Relaxed structures: Rb2LiCrI6

Films of Rb2LiCrI6 with (10-10) faces were cut to different thicknesses. Each has the bulk's composition, and bare surfaces. Indices refer to the conventional cell of the ordered crystal (P-3m1). The in-plane lattice was held at the bulk's, and all atoms relaxed.

Rb2LiCrI6 (P-3m1), spin-polarized, relaxed in LDA (SIESTA):
{"group": "P-3m1", "cell": {"a": 7.694, "c": 6.666}, "sites": [["Cr", "1b", 0, 0, 0.5], ["I", "6i", 0.1659, 0.3319, 0.7333], ["Li", "1a", 0, 0, 0], ["Rb", "2d", "1/3", "2/3", 0.2808]]}

The (10-10) surface of Rb2LiCrI6 (P-3m1), 6.8 Å film, spin-polarized, relaxed in HSE06 (our DFT code):
10
Lattice="8.1103 0 0 0 7.0839 0 0 0 17.548" pbc="T T F"
I 4.055 1.855 6.6
Rb 0 2.01 6.979
I 2.12 5.114 7.565
I 5.991 5.114 7.565
Li 4.055 0 8.774
Cr 4.055 3.542 8.774
I 2.12 1.97 9.983
I 5.991 1.97 9.983
Rb 0 5.073 10.569
I 4.055 5.229 10.948

The (10-10) surface of Rb2LiCrI6 (P-3m1), 6.8 Å film, spin-polarized, relaxed in PBEsol (our DFT code):
10
Lattice="7.8782 0 0 0 6.8736 0 0 0 17.548" pbc="T T F"
I 3.939 1.801 6.608
Rb 0 1.879 6.997
I 2.027 4.978 7.573
I 5.851 4.978 7.573
Li 3.939 0 8.774
Cr 3.939 3.437 8.774
I 2.027 1.895 9.975
I 5.851 1.895 9.975
Rb 0 4.994 10.551
I 3.939 5.072 10.94

The (10-10) surface of Rb2LiCrI6 (P-3m1), 6.8 Å film, spin-polarized, relaxed in r2SCAN (our DFT code):
10
Lattice="8.0554 0 0 0 7.0138 0 0 0 17.548" pbc="T T F"
I 4.028 1.834 6.578
Rb 0 1.919 6.966
I 2.079 5.079 7.557
I 5.976 5.079 7.557
Li 4.028 0 8.774
Cr 4.028 3.507 8.774
I 2.079 1.935 9.991
I 5.976 1.935 9.991
Rb 0 5.095 10.582
I 4.028 5.18 10.97

The (10-10) surface of Rb2LiCrI6 (P-3m1), 6.8 Å film, spin-polarized, relaxed in LDA (SIESTA):
10
Lattice="7.6935 0 0 0 6.6663 0 0 0 17.548" pbc="T T F"
I 3.847 1.72 6.613
Rb 0 1.728 7.059
I 1.943 4.845 7.547
I 5.751 4.845 7.547
Li 3.847 0 8.774
Cr 3.847 3.333 8.774
I 1.943 1.822 10.001
I 5.751 1.822 10.001
Rb 0 4.938 10.489
I 3.847 4.947 10.935

The (10-10) surface of Rb2LiCrI6 (P-3m1), 13.6 Å film, spin-polarized, relaxed in HSE06 (our DFT code):
20
Lattice="8.1103 0 0 0 7.0839 0 0 0 24.3701" pbc="T T F"
I 4.055 1.63 6.447
Rb 0 1.794 6.883
I 2.099 4.865 7.516
I 6.011 4.865 7.516
Cr 4.055 3.279 8.645
Li 4.055 6.814 8.575
I 2.146 1.678 9.855
I 5.965 1.678 9.855
I 4.055 4.943 10.839
Rb 0 4.823 10.871
I 0 2.141 13.531
Rb 4.055 2.26 13.499
I 1.909 5.406 14.515
I 6.201 5.406 14.515
Cr 0 3.805 15.725
Li 0 0.27 15.795
I 1.956 2.219 16.854
I 6.154 2.219 16.854
Rb 4.055 5.289 17.488
I 0 5.454 17.923

The (10-10) surface of Rb2LiCrI6 (P-3m1), 13.6 Å film, spin-polarized, relaxed in PBEsol (our DFT code):
20
Lattice="7.8782 0 0 0 6.8736 0 0 0 24.3701" pbc="T T F"
I 3.939 1.596 6.56
Rb 0 1.667 7.001
I 1.999 4.749 7.627
I 5.879 4.749 7.627
Cr 3.939 3.201 8.745
Li 3.939 6.633 8.692
I 2.052 1.633 9.954
I 5.826 1.633 9.954
Rb 0 4.77 10.917
I 3.939 4.821 10.926
I 0 2.053 13.444
Rb 3.939 2.103 13.453
I 1.887 5.241 14.416
I 5.991 5.241 14.416
Cr 0 3.673 15.625
Li 0 0.241 15.678
I 1.94 2.125 16.743
I 5.938 2.125 16.743
Rb 3.939 5.207 17.369
I 0 5.278 17.81

The (10-10) surface of Rb2LiCrI6 (P-3m1), 13.6 Å film, spin-polarized, relaxed in r2SCAN (our DFT code):
20
Lattice="8.0554 0 0 0 7.0138 0 0 0 24.3701" pbc="T T F"
I 4.028 1.616 6.452
Rb 0 1.7 6.899
I 2.055 4.837 7.535
I 6 4.837 7.535
Li 4.028 6.755 8.605
Cr 4.028 3.256 8.669
I 2.106 1.655 9.893
I 5.95 1.655 9.893
Rb 0 4.86 10.898
I 4.028 4.907 10.882
I 0 2.107 13.488
Rb 4.028 2.154 13.472
I 1.922 5.359 14.477
I 6.134 5.359 14.477
Cr 0 3.758 15.701
Li 0 0.259 15.765
I 1.972 2.177 16.835
I 6.083 2.177 16.835
Rb 4.028 5.314 17.471
I 0 5.398 17.918

The (10-10) surface of Rb2LiCrI6 (P-3m1), 13.6 Å film, spin-polarized, relaxed in LDA (SIESTA):
20
Lattice="7.6935 0 0 0 6.6663 0 0 0 24.3701" pbc="T T F"
I 3.847 1.461 6.652
Rb 0 1.453 7.146
I 1.911 4.564 7.699
I 5.783 4.564 7.699
Cr 3.847 3.044 8.832
Li 3.847 6.383 8.788
I 1.968 1.502 10.067
I 5.725 1.502 10.067
Rb 0 4.697 10.909
I 3.847 4.643 11.005
I 0 2.024 13.365
Rb 3.847 1.97 13.461
I 1.879 5.164 14.303
I 5.815 5.164 14.303
Cr 0 3.622 15.538
Li 0 0.283 15.582
I 1.936 2.103 16.671
I 5.757 2.103 16.671
Rb 3.847 5.213 17.224
I 0 5.205 17.719

The (10-10) surface of Rb2LiCrI6 (P-3m1), 20.5 Å film, spin-polarized, relaxed in HSE06 (our DFT code):
30
Lattice="8.1103 0 0 0 7.0839 0 0 0 31.1922" pbc="T T F"
I 4.055 1.816 6.361
Rb 0 1.975 6.793
I 2.095 5.047 7.453
I 6.015 5.047 7.453
Li 4.055 6.98 8.49
Cr 4.055 3.459 8.566
I 2.149 1.845 9.762
I 5.961 1.845 9.762
I 4.055 5.106 10.778
Rb 0 4.884 10.903
Rb 4.055 2.168 13.298
I 0 1.915 13.378
I 1.931 5.156 14.473
I 6.18 5.156 14.473
Li 0 0 15.596
Cr 0 3.542 15.596
I 1.931 1.927 16.72
I 6.18 1.927 16.72
I 0 5.169 17.814
Rb 4.055 4.916 17.894
Rb 0 2.2 20.289
I 4.055 1.978 20.415
I 2.149 5.239 21.43
I 5.961 5.239 21.43
Cr 4.055 3.624 22.627
Li 4.055 0.104 22.702
I 2.095 2.037 23.739
I 6.015 2.037 23.739
Rb 0 5.109 24.399
I 4.055 5.268 24.831

The (10-10) surface of Rb2LiCrI6 (P-3m1), 20.5 Å film, spin-polarized, relaxed in PBEsol (our DFT code):
30
Lattice="7.8782 0 0 0 6.8736 0 0 0 31.1922" pbc="T T F"
I 3.939 1.762 6.555
Rb 0 1.827 6.99
I 1.994 4.91 7.643
I 5.884 4.91 7.643
Cr 3.939 3.362 8.744
Li 3.939 6.78 8.687
I 2.055 1.782 9.939
I 5.823 1.782 9.939
I 3.939 4.965 10.944
Rb 0 4.81 11.016
I 0 1.851 13.392
Rb 3.939 2.018 13.361
I 1.915 5.014 14.479
I 5.963 5.014 14.479
Li 0 0 15.596
Cr 0 3.437 15.596
I 1.915 1.86 16.713
I 5.963 1.86 16.713
Rb 3.939 4.856 17.832
I 0 5.023 17.8
I 3.939 1.909 20.248
Rb 0 2.063 20.176
I 2.055 5.092 21.254
I 5.823 5.092 21.254
Cr 3.939 3.512 22.448
Li 3.939 0.093 22.505
I 1.994 1.963 23.549
I 5.884 1.963 23.549
Rb 0 5.046 24.202
I 3.939 5.111 24.637

The (10-10) surface of Rb2LiCrI6 (P-3m1), 20.5 Å film, spin-polarized, relaxed in r2SCAN (our DFT code):
30
Lattice="8.0554 0 0 0 7.0138 0 0 0 31.1922" pbc="T T F"
I 4.028 1.792 6.367
Rb 0 1.867 6.811
I 2.051 5.008 7.471
I 6.004 5.008 7.471
Li 4.028 6.912 8.521
Cr 4.028 3.427 8.589
I 2.11 1.816 9.799
I 5.946 1.816 9.799
I 4.028 5.063 10.823
Rb 0 4.898 10.924
Rb 4.028 2.071 13.304
I 0 1.888 13.359
I 1.945 5.115 14.462
I 6.11 5.115 14.462
Li 0 0 15.596
Cr 0 3.507 15.596
I 1.945 1.898 16.73
I 6.11 1.898 16.73
I 0 5.126 17.833
Rb 4.028 4.943 17.889
Rb 0 2.116 20.269
I 4.028 1.951 20.369
I 2.11 5.198 21.393
I 5.946 5.198 21.393
Cr 4.028 3.587 22.603
Li 4.028 0.102 22.672
I 2.051 2.005 23.721
I 6.004 2.005 23.721
Rb 0 5.147 24.381
I 4.028 5.221 24.825

The (10-10) surface of Rb2LiCrI6 (P-3m1), 20.5 Å film, spin-polarized, relaxed in LDA (SIESTA):
30
Lattice="7.6935 0 0 0 6.6663 0 0 0 31.1922" pbc="T T F"
I 3.847 1.645 6.717
Rb 0 1.625 7.202
I 1.902 4.741 7.79
I 5.792 4.741 7.79
Cr 3.847 3.223 8.9
Li 3.847 6.542 8.852
I 1.974 1.668 10.115
I 5.72 1.668 10.115
Rb 0 4.722 11.093
I 3.847 4.804 11.097
I 0 1.768 13.399
Rb 3.847 1.859 13.442
I 1.911 4.884 14.471
I 5.782 4.884 14.471
Li 0 0 15.596
Cr 0 3.333 15.596
I 1.911 1.782 16.722
I 5.782 1.782 16.722
Rb 3.847 4.807 17.75
I 0 4.898 17.793
Rb 0 1.945 20.099
I 3.847 1.863 20.095
I 1.974 4.998 21.077
I 5.72 4.998 21.077
Li 3.847 0.124 22.34
Cr 3.847 3.443 22.293
I 1.902 1.925 23.402
I 5.792 1.925 23.402
Rb 0 5.042 23.99
I 3.847 5.022 24.475
